Relaxed structures from a DFT study of P on N's site at the threading mixed (a+c) dislocation in GaN (P63mc)

They can include metastable forms and reference structures, such as a clean host or a free molecule. Learned potentials proposed many of the starting structures, and made any amorphous part.

The defect in the dipole's cell (Ga336N335P, charge -2), relaxed in r2SCAN:
672
Lattice="19.2073 -19.3712 2.4399 18.9034 19.3712 -3.2153 0 0 10.3674" pbc="T T T"
N 21.722 9.211 -1.759
N 16.988 11.994 -1.837
N 23.359 11.988 -1.767
N 20.198 11.979 -1.724
N 15.648 14.839 -1.653
Ga 13.696 10.156 -1.586
N 18.826 14.764 -1.58
N 21.978 14.756 -1.593
Ga 28.047 7.44 -1.491
Ga 26.458 10.155 -1.353
N 20.679 17.539 -1.376
N 17.517 17.587 -1.36
Ga 16.903 10.126 -1.264
Ga 15.372 12.957 -1.274
Ga 24.919 7.417 -1.19
Ga 23.309 10.153 -1.159
Ga 24.954 12.909 -1.16
Ga 26.625 4.707 -1.122
Ga 18.551 7.356 -1.136
Ga 21.762 7.387 -1.076
Ga 20.125 10.132 -1.127
Ga 18.6 12.9 -1.081
Ga 21.795 12.904 -1.055
Ga 20.334 4.617 -0.915
Ga 23.511 4.646 -0.939
Ga 17.255 15.707 -0.897
Ga 20.42 15.674 -0.877
Ga 28.595 2.069 -0.802
Ga 25.448 1.913 -0.711
Ga 19.126 18.458 -0.652
Ga 35.408 1.059 -0.558
Ga 32.215 1.273 -0.586
Ga 19.133 1.829 -0.633
Ga 22.292 1.868 -0.646
Ga 30.353 -0.556 -0.509
Ga 24.198 -0.889 -0.358
Ga 27.335 -0.799 -0.391
N 7.087 4.63 -0.279
N 32.572 4.793 -0.337
Ga 12.855 0.54 -0.125
Ga 34.177 3.799 -0.077
N 10.362 4.567 -0.117
N 8.856 7.37 -0.085
Ga 9.895 0.84 0.04
N 10.508 10.157 0.035
Ga 29.349 -3.492 0.07
Ga 3.595 0.921 0.083
Ga 6.752 0.911 0.057
N 12.123 7.307 0.2
Ga 16.783 -3.797 0.316
Ga 5.455 3.692 0.275
Ga 8.664 3.662 0.334
N 29.565 4.786 0.29
N 13.733 4.401 0.407
Ga 7.208 6.459 0.445
N 27.987 7.462 0.449
N 13.734 10.151 0.391
Ga 31.292 -6.401 0.632
Ga 11.935 3.576 0.558
Ga 10.431 6.41 0.626
N 15.336 7.279 0.586
N 26.414 10.178 0.591
N 12.208 -4.778 0.738
Ga 31.201 4.055 0.749
N 16.925 10.128 0.705
N 15.39 12.974 0.695
Ga 15.396 -6.588 0.841
N 26.599 4.684 0.82
N 18.569 7.335 0.828
N 24.897 7.414 0.756
Ga 12.082 9.202 0.83
N 20.125 10.136 0.83
N 23.288 10.164 0.791
N 24.909 12.942 0.789
N 10.649 -7.443 0.901
N 17.125 4.507 0.923
Ga 29.613 6.59 0.906
N 21.764 7.375 0.878
N 18.59 12.92 0.879
N 21.768 12.928 0.899
N 20.358 4.585 1.045
N 23.521 4.623 1.012
Ga 13.679 6.294 1.01
Ga 13.71 12.039 1.034
Ga 13.845 -9.274 1.089
N 33.595 -1.552 1.133
Ga 28.024 9.264 1.079
N 17.173 15.74 1.055
N 20.363 15.711 1.076
Ga 13.847 -4.061 1.195
N 25.479 1.877 1.247
N 28.64 1.996 1.152
Ga 15.279 9.179 1.185
N 7.564 -7.395 1.256
Ga 12.28 -6.589 1.349
N 9.242 -4.674 1.285
Ga 33.305 -3.453 1.332
N 16.003 1.643 1.345
N 19.157 1.785 1.326
N 22.318 1.838 1.311
Ga 26.507 6.524 1.325
N 19.074 18.502 1.303
N 30.321 -0.557 1.423
N 35.397 1.081 1.401
N 32.231 1.363 1.355
Ga 28.204 3.824 1.415
Ga 16.952 6.406 1.402
Ga 18.51 9.209 1.417
Ga 24.885 9.243 1.358
Ga 16.934 11.997 1.389
Ga 10.697 -9.247 1.518
N 6.191 -4.615 1.523
Ga 23.373 6.478 1.526
Ga 21.72 9.226 1.471
Ga 20.166 11.981 1.503
Ga 23.35 11.989 1.467
Ga 15.45 14.827 1.512
N 11.212 -1.991 1.573
N 21.059 -0.96 1.641
N 24.213 -0.92 1.595
N 27.348 -0.847 1.56
Ga 15.589 3.521 1.573
Ga 20.188 6.455 1.552
Ga 21.929 14.746 1.637
Ga 18.73 14.754 1.634
N 8.079 -1.855 1.702
N 14.76 -1.366 1.703
N 17.889 -1.052 1.714
Ga 18.803 3.658 1.738
Ga 25.136 3.731 1.677
Ga 9.173 -6.511 1.799
N 4.93 -1.834 1.792
Ga 35.223 -0.805 1.848
N 12.834 0.567 1.804
Ga 21.993 3.701 1.762
Ga 10.842 -3.827 1.864
N 22.985 -3.709 1.904
N 26.161 -3.674 1.899
Ga 32.143 -0.584 1.933
N 34.148 3.881 1.857
Ga 17.452 17.542 1.878
Ga 20.626 17.518 1.851
N 19.847 -3.746 2.003
N 29.376 -3.561 2.031
N 3.617 0.943 2.038
N 6.775 0.936 2.012
N 9.908 0.878 1.991
Ga 23.956 0.951 2.022
Ga 27.141 1.027 1.963
Ga 30.341 1.409 2.02
N 23.084 -14.725 2.137
N 24.791 -6.468 2.121
Ga 17.66 0.837 2.095
Ga 20.794 0.915 2.063
N 19.927 -14.7 2.217
N 24.826 -11.979 2.242
N 23.259 -9.231 2.241
N 21.605 -6.488 2.167
N 28.03 -6.429 2.227
Ga 7.788 -3.712 2.157
Ga 14.655 0.581 2.246
Ga 33.855 2.023 2.171
N 5.475 3.712 2.233
N 21.635 -11.977 2.275
N 26.472 -9.219 2.278
N 16.759 -3.88 2.251
Ga 4.666 -3.693 2.29
Ga 25.858 -1.797 2.318
Ga 29.028 -1.687 2.288
N 8.693 3.692 2.296
N 16.796 -14.642 2.421
N 20.087 -9.247 2.358
N 18.463 -6.537 2.369
Ga 19.54 -1.88 2.424
Ga 22.695 -1.839 2.351
Ga 12.882 -1.398 2.41
Ga 9.719 -1.005 2.398
N 7.219 6.465 2.403
N 18.478 -11.963 2.45
Ga 16.386 -2.033 2.53
Ga 3.379 -0.923 2.529
Ga 6.543 -0.932 2.475
N 11.967 3.593 2.514
Ga 19.643 -18.437 2.572
N 16.934 -9.254 2.63
N 31.35 -6.409 2.59
Ga 24.62 -4.591 2.611
N 31.076 3.781 2.567
N 10.464 6.419 2.592
Ga 21.492 -15.68 2.75
Ga 21.463 -4.624 2.664
Ga 27.846 -4.519 2.679
Ga 11.569 1.702 2.717
Ga 5.227 1.846 2.733
Ga 8.397 1.815 2.735
N 15.336 -11.931 2.778
Ga 23.224 -7.376 2.814
Ga 26.426 -7.34 2.839
N 15.335 -6.559 2.78
Ga 2.065 1.849 2.769
N 29.547 6.537 2.844
N 12.115 9.183 2.804
Ga 18.365 -15.645 2.877
Ga 23.226 -12.91 2.856
Ga 21.694 -10.153 2.934
Ga 24.867 -10.133 2.888
Ga 20.079 -7.411 2.942
Ga 18.374 -4.684 2.851
Ga 7.101 4.602 2.944
Ga 32.68 4.692 2.909
Ga 20.071 -12.909 2.959
Ga 28.075 -10.133 2.997
N 13.786 -9.24 3.029
N 13.726 -3.778 3.013
N 13.742 6.295 2.988
N 27.974 9.237 3.02
N 13.717 12.071 2.999
Ga 18.551 -10.161 3.129
Ga 29.661 -7.307 3.052
Ga 10.366 4.53 3.097
Ga 8.837 7.353 3.133
Ga 16.942 -12.879 3.205
N 12.204 -11.896 3.224
Ga 16.964 -7.44 3.241
Ga 31.305 -4.507 3.201
N 15.311 9.179 3.157
N 12.216 -6.529 3.288
Ga 15.314 -4.722 3.334
N 33.117 -3.544 3.287
N 26.451 6.483 3.269
N 24.858 9.227 3.304
Ga 10.45 10.138 3.258
N 28.102 3.738 3.353
N 16.981 6.385 3.369
Ga 12.083 7.302 3.411
N 18.527 9.204 3.379
N 21.718 9.215 3.424
N 16.959 12.017 3.356
N 23.353 11.99 3.417
Ga 15.413 -10.144 3.467
N 10.639 -9.21 3.459
N 15.541 3.523 3.516
Ga 29.706 4.736 3.537
N 20.18 6.432 3.51
N 23.34 6.448 3.476
N 20.187 11.987 3.46
N 15.531 14.911 3.484
Ga 13.832 -12.803 3.627
N 25.067 3.681 3.624
Ga 13.766 4.427 3.642
Ga 13.671 10.193 3.608
N 18.782 14.779 3.587
N 21.962 14.76 3.588
Ga 13.84 -7.449 3.685
N 9.112 -6.467 3.742
N 18.764 3.626 3.697
N 21.941 3.66 3.716
Ga 28.047 7.44 3.693
N 10.743 -3.742 3.799
N 35.132 -0.809 3.789
Ga 15.297 7.309 3.797
Ga 26.457 10.155 3.83
N 20.666 17.543 3.805
N 17.496 17.596 3.832
Ga 12.267 -10.113 3.891
N 32.096 -0.587 3.865
N 27.067 0.976 3.922
Ga 16.89 10.144 3.92
Ga 15.339 13.023 3.905
Ga 12.355 -4.731 3.985
N 17.611 0.794 4.045
N 20.737 0.866 4.016
N 23.887 0.902 3.977
N 30.279 1.32 3.96
Ga 18.546 7.362 4.047
Ga 24.918 7.418 3.994
Ga 23.307 10.154 4.024
Ga 24.951 12.91 4.024
Ga 10.713 -7.423 4.146
N 7.718 -3.662 4.102
N 33.845 2.088 4.117
Ga 17.081 4.565 4.135
Ga 26.624 4.706 4.062
Ga 21.759 7.389 4.107
Ga 20.119 10.138 4.055
Ga 18.588 12.915 4.103
Ga 21.79 12.907 4.129
N 4.608 -3.652 4.24
N 28.933 -1.753 4.244
N 14.617 0.551 4.18
Ga 23.51 4.646 4.244
N 22.629 -1.888 4.305
N 25.784 -1.845 4.274
Ga 33.466 -1.768 4.329
N 12.827 -1.325 4.345
Ga 20.332 4.619 4.268
Ga 17.2 15.718 4.293
Ga 20.399 15.677 4.299
N 19.481 -1.935 4.379
N 9.659 -0.953 4.357
N 6.485 -0.885 4.43
Ga 28.591 2.066 4.383
N 19.659 -18.409 4.531
Ga 7.585 -7.394 4.498
Ga 9.266 -4.697 4.53
N 16.38 -2.114 4.48
N 3.326 -0.88 4.482
Ga 22.289 1.869 4.537
Ga 25.448 1.909 4.472
Ga 19.115 18.461 4.539
N 21.39 -4.67 4.614
N 24.539 -4.636 4.565
N 27.698 -4.591 4.626
Ga 35.346 0.972 4.617
Ga 32.203 1.24 4.599
Ga 15.981 1.724 4.566
Ga 19.131 1.831 4.55
N 21.505 -15.659 4.703
Ga 30.318 -0.563 4.69
N 11.506 1.784 4.675
N 2.017 1.891 4.723
N 5.185 1.887 4.687
N 8.358 1.862 4.691
N 18.36 -15.62 4.826
N 23.227 -12.899 4.81
N 24.856 -10.142 4.845
N 23.182 -7.401 4.767
N 26.389 -7.377 4.8
N 18.287 -4.744 4.794
Ga 6.172 -4.628 4.759
Ga 11.157 -2.075 4.807
Ga 24.189 -0.887 4.824
Ga 27.324 -0.816 4.792
N 32.574 4.781 4.846
N 20.057 -12.897 4.908
N 21.668 -10.157 4.884
N 20.023 -7.435 4.889
Ga 8.042 -1.886 4.929
Ga 14.731 -1.282 4.941
Ga 17.87 -0.989 4.937
Ga 21.036 -0.921 4.869
N 7.084 4.627 4.905
N 28.069 -10.166 4.959
N 29.608 -7.416 5.003
N 30.778 -4.662 4.95
Ga 4.889 -1.855 5.021
N 16.912 -12.856 5.146
N 18.51 -10.163 5.073
Ga 22.952 -3.678 5.135
Ga 26.101 -3.644 5.131
Ga 12.853 0.54 5.058
Ga 34.174 3.774 5.103
N 10.361 4.568 5.067
N 8.851 7.366 5.1
N 16.89 -7.473 5.183
Ga 19.832 -3.707 5.238
Ga 29.269 -3.586 5.193
Ga 9.892 0.84 5.224
Ga 6.746 0.91 5.241
N 10.493 10.152 5.228
Ga 18.125 -17.483 5.3
Ga 24.769 -6.442 5.345
N 15.191 -4.815 5.271
Ga 3.583 0.919 5.267
Ga 23.113 -14.756 5.367
N 15.356 -10.158 5.407
Ga 21.603 -6.464 5.399
Ga 27.979 -6.4 5.436
N 12.123 7.315 5.385
Ga 19.967 -14.749 5.456
Ga 21.661 -11.992 5.509
Ga 24.833 -11.988 5.468
Ga 23.264 -9.222 5.471
Ga 26.455 -9.211 5.499
Ga 16.779 -3.797 5.5
Ga 5.45 3.69 5.46
Ga 8.663 3.662 5.518
N 29.57 4.781 5.474
N 13.768 -12.834 5.566
Ga 20.113 -9.241 5.595
N 13.764 -7.483 5.624
Ga 18.484 -6.51 5.61
N 13.731 4.405 5.59
Ga 7.206 6.456 5.629
N 27.989 7.459 5.633
N 13.721 10.202 5.578
Ga 16.865 -14.704 5.661
Ga 18.528 -11.987 5.69
Ga 31.167 -6.384 5.719
Ga 11.935 3.578 5.741
N 12.204 -10.14 5.83
Ga 10.432 6.413 5.809
N 15.33 7.293 5.769
N 26.417 10.175 5.775
Ga 16.983 -9.268 5.873
N 12.205 -4.777 5.922
Ga 31.204 4.041 5.934
N 24.899 7.412 5.939
N 16.925 10.134 5.886
N 15.404 13.025 5.88
Ga 15.405 -11.971 6.02
Ga 15.394 -6.589 6.025
N 26.599 4.683 6.004
N 18.567 7.336 6.011
Ga 12.083 9.217 6.011
N 20.129 10.127 6.012
N 23.291 10.159 5.974
N 24.915 12.939 5.972
N 10.648 -7.443 6.085
N 17.123 4.51 6.106
Ga 29.615 6.586 6.089
N 21.765 7.372 6.061
N 18.612 12.912 6.063
N 21.779 12.922 6.083
N 20.357 4.585 6.228
N 23.521 4.622 6.195
Ga 13.678 6.299 6.193
Ga 13.67 12.139 6.195
N 17.387 15.744 6.239
Ga 13.844 -9.274 6.273
N 33.541 -1.58 6.265
N 28.639 1.997 6.336
Ga 28.026 9.261 6.262
N 20.443 15.714 6.252
N 7.561 -7.394 6.44
Ga 13.845 -4.061 6.38
N 25.477 1.877 6.43
Ga 15.27 9.202 6.362
Ga 12.275 -11.939 6.468
Ga 12.279 -6.589 6.533
N 9.239 -4.673 6.469
N 32.222 1.372 6.533
N 16.003 1.644 6.529
N 19.156 1.786 6.509
N 22.316 1.838 6.494
Ga 26.509 6.523 6.509
Ga 24.887 9.241 6.541
N 19.123 18.518 6.489
N 30.313 -0.551 6.62
N 35.379 1.071 6.565
Ga 28.204 3.825 6.598
Ga 16.949 6.412 6.584
Ga 18.509 9.209 6.599
Ga 16.936 12.002 6.56
Ga 10.696 -9.247 6.701
N 6.185 -4.613 6.705
N 27.335 -0.844 6.739
Ga 20.188 6.455 6.735
Ga 23.374 6.476 6.709
Ga 21.724 9.221 6.655
Ga 20.178 11.967 6.685
Ga 23.359 11.983 6.65
N 11.21 -1.99 6.756
N 21.056 -0.96 6.825
N 24.209 -0.919 6.778
Ga 15.59 3.522 6.757
Ga 18.852 14.738 6.825
Ga 21.976 14.741 6.82
Ga 15.695 14.858 6.759
Ga 33.266 -3.423 6.912
N 8.076 -1.854 6.886
N 14.759 -1.366 6.886
N 17.887 -1.052 6.898
Ga 18.802 3.66 6.921
Ga 21.992 3.701 6.946
Ga 25.136 3.731 6.86
Ga 9.172 -6.51 6.982
Ga 10.84 -3.827 7.048
N 4.923 -1.833 6.974
Ga 35.177 -0.827 7.033
N 12.833 0.567 6.988
N 34.148 3.879 7.037
Ga 20.658 17.518 7.033
Ga 17.497 17.556 7.036
N 22.977 -3.709 7.089
N 26.143 -3.671 7.092
N 29.301 -3.549 7.143
Ga 32.138 -0.595 7.12
Ga 27.138 1.03 7.145
N 18.066 -17.447 7.249
N 19.843 -3.746 7.188
N 3.613 0.944 7.221
N 6.772 0.937 7.195
N 9.906 0.878 7.174
Ga 20.793 0.915 7.247
Ga 23.955 0.951 7.206
Ga 30.343 1.416 7.209
N 23.077 -14.729 7.321
N 24.781 -6.469 7.304
Ga 7.784 -3.712 7.339
Ga 17.66 0.837 7.279
N 19.911 -14.717 7.403
N 24.823 -11.982 7.426
N 23.255 -9.234 7.425
N 21.6 -6.49 7.351
N 28.007 -6.423 7.407
N 16.757 -3.881 7.435
Ga 14.654 0.581 7.43
Ga 33.854 2.019 7.356
N 5.475 3.714 7.416
N 21.629 -11.983 7.459
N 20.085 -9.25 7.542
N 26.467 -9.221 7.462
Ga 4.659 -3.693 7.47
Ga 22.692 -1.838 7.536
Ga 25.85 -1.793 7.507
Ga 29.008 -1.672 7.457
N 8.692 3.693 7.48
N 16.789 -14.656 7.603
N 18.475 -11.969 7.634
N 18.461 -6.538 7.553
Ga 31.151 -4.313 7.643
Ga 19.538 -1.88 7.609
Ga 12.881 -1.397 7.593
Ga 9.717 -1.004 7.581
N 7.224 6.472 7.588
N 31.244 -6.375 7.686
Ga 16.385 -2.034 7.714
Ga 3.373 -0.922 7.712
Ga 6.54 -0.932 7.658
N 11.966 3.593 7.697
Ga 19.623 -18.449 7.76
N 16.934 -9.257 7.814
Ga 21.459 -4.625 7.849
Ga 24.609 -4.592 7.797
N 31.077 3.785 7.755
N 10.465 6.421 7.775
Ga 21.484 -15.686 7.934
Ga 27.821 -4.522 7.861
Ga 11.568 1.702 7.901
Ga 5.225 1.848 7.916
Ga 8.395 1.816 7.918
Ga 23.222 -12.913 8.04
N 15.337 -11.937 7.962
Ga 23.219 -7.378 7.998
Ga 26.417 -7.342 8.021
N 15.336 -6.561 7.964
Ga 18.373 -4.685 8.035
Ga 2.062 1.85 7.954
N 29.548 6.539 8.027
N 12.124 9.179 7.985
Ga 18.346 -15.674 8.059
Ga 20.064 -12.919 8.143
Ga 21.69 -10.157 8.117
Ga 24.864 -10.135 8.072
Ga 20.077 -7.413 8.126
Ga 7.103 4.606 8.128
Ga 32.682 4.692 8.092
Ga 28.068 -10.137 8.184
N 13.787 -9.243 8.213
Ga 29.653 -7.302 8.224
N 13.727 -3.78 8.197
N 13.743 6.292 8.172
N 27.976 9.237 8.203
N 13.775 12.015 8.181
Ga 18.549 -10.166 8.312
Ga 10.364 4.531 8.28
Ga 8.844 7.364 8.318
N 15.331 9.157 8.335
Ga 16.94 -12.89 8.389
N 12.207 -11.901 8.408
Ga 16.963 -7.443 8.425
Ga 10.474 10.163 8.436
N 12.218 -6.531 8.472
Ga 15.315 -4.724 8.518
N 28.104 3.741 8.536
N 26.452 6.483 8.453
N 24.861 9.226 8.488
N 10.641 -9.213 8.642
N 33.856 -3.151 8.649
N 16.987 6.378 8.551
Ga 12.083 7.299 8.593
N 18.538 9.195 8.562
Ga 15.414 -10.148 8.65
N 15.542 3.521 8.7
Ga 29.707 4.74 8.72
N 20.184 6.428 8.693
N 23.341 6.447 8.66
Ga 13.834 -12.813 8.81
N 25.068 3.683 8.807
Ga 13.766 4.424 8.825
Ga 13.841 -7.451 8.868
N 9.116 -6.469 8.925
N 18.766 3.623 8.88
N 21.943 3.658 8.9
N 10.748 -3.743 8.982
N 35.272 -0.652 8.974
Ga 15.304 7.296 8.979
Ga 12.269 -10.117 9.074
N 32.151 -0.548 9.056
N 27.067 0.986 9.103
N 30.289 1.333 9.147
Ga 12.358 -4.733 9.168
N 17.613 0.793 9.229
N 20.739 0.865 9.2
N 23.89 0.901 9.161
Ga 10.716 -7.426 9.329
N 7.731 -3.662 9.284
N 33.861 2.12 9.309
Ga 17.084 4.561 9.319
N 4.638 -3.652 9.42
N 28.938 -1.715 9.411
N 14.618 0.55 9.363
N 22.637 -1.889 9.49
N 25.8 -1.841 9.462
N 12.829 -1.326 9.528
N 9.665 -0.953 9.54
N 19.485 -1.936 9.563
Ga 33.65 -1.575 9.555
N 6.496 -0.884 9.613
N 19.653 -18.407 9.714
Ga 7.59 -7.397 9.681
Ga 9.274 -4.699 9.713
N 16.382 -2.114 9.664
N 3.349 -0.875 9.665
N 21.405 -4.668 9.799
N 24.577 -4.63 9.753
N 27.815 -4.56 9.827
Ga 15.983 1.723 9.75
N 21.504 -15.657 9.886
Ga 6.191 -4.631 9.942
N 11.509 1.783 9.858
N 2.035 1.899 9.906
N 5.193 1.89 9.87
N 8.362 1.863 9.874
N 18.357 -15.623 10.004
N 23.229 -12.896 9.994
N 24.864 -10.134 10.029
N 23.193 -7.396 9.952
N 26.418 -7.36 9.985
N 18.293 -4.743 9.979
Ga 11.161 -2.076 9.991
N 20.058 -12.897 10.09
N 21.672 -10.154 10.067
N 28.085 -10.145 10.147
N 20.028 -7.433 10.073
P 31.525 -4.241 10.145
Ga 8.05 -1.887 10.113
Ga 14.733 -1.282 10.125
Ga 17.873 -0.99 10.12
Ga 21.041 -0.922 10.053
N 29.684 -7.352 10.205
Ga 4.904 -1.855 10.204
N 16.913 -12.857 10.329
N 18.512 -10.162 10.256
Ga 22.973 -3.678 10.319
Ga 26.15 -3.639 10.313
N 16.893 -7.472 10.367
Ga 19.84 -3.708 10.421
Ga 18.111 -17.489 10.475
Ga 24.784 -6.439 10.531
N 15.194 -4.815 10.455
Ga 23.113 -14.754 10.551
Ga 19.964 -14.75 10.636
N 15.358 -10.158 10.591
Ga 21.61 -6.464 10.583
Ga 28.017 -6.389 10.633
N 13.77 -12.834 10.748
Ga 21.662 -11.991 10.692
Ga 24.836 -11.983 10.652
Ga 23.268 -9.219 10.655
Ga 26.465 -9.2 10.685
Ga 16.865 -14.706 10.844
Ga 20.115 -9.24 10.779
N 13.765 -7.483 10.808
Ga 18.488 -6.51 10.793
Ga 18.529 -11.987 10.873
N 12.206 -10.14 11.013
Ga 16.984 -9.267 11.056
Ga 15.406 -11.971 11.203
Ga 12.276 -11.939 11.651
N 18.113 -17.395 12.429
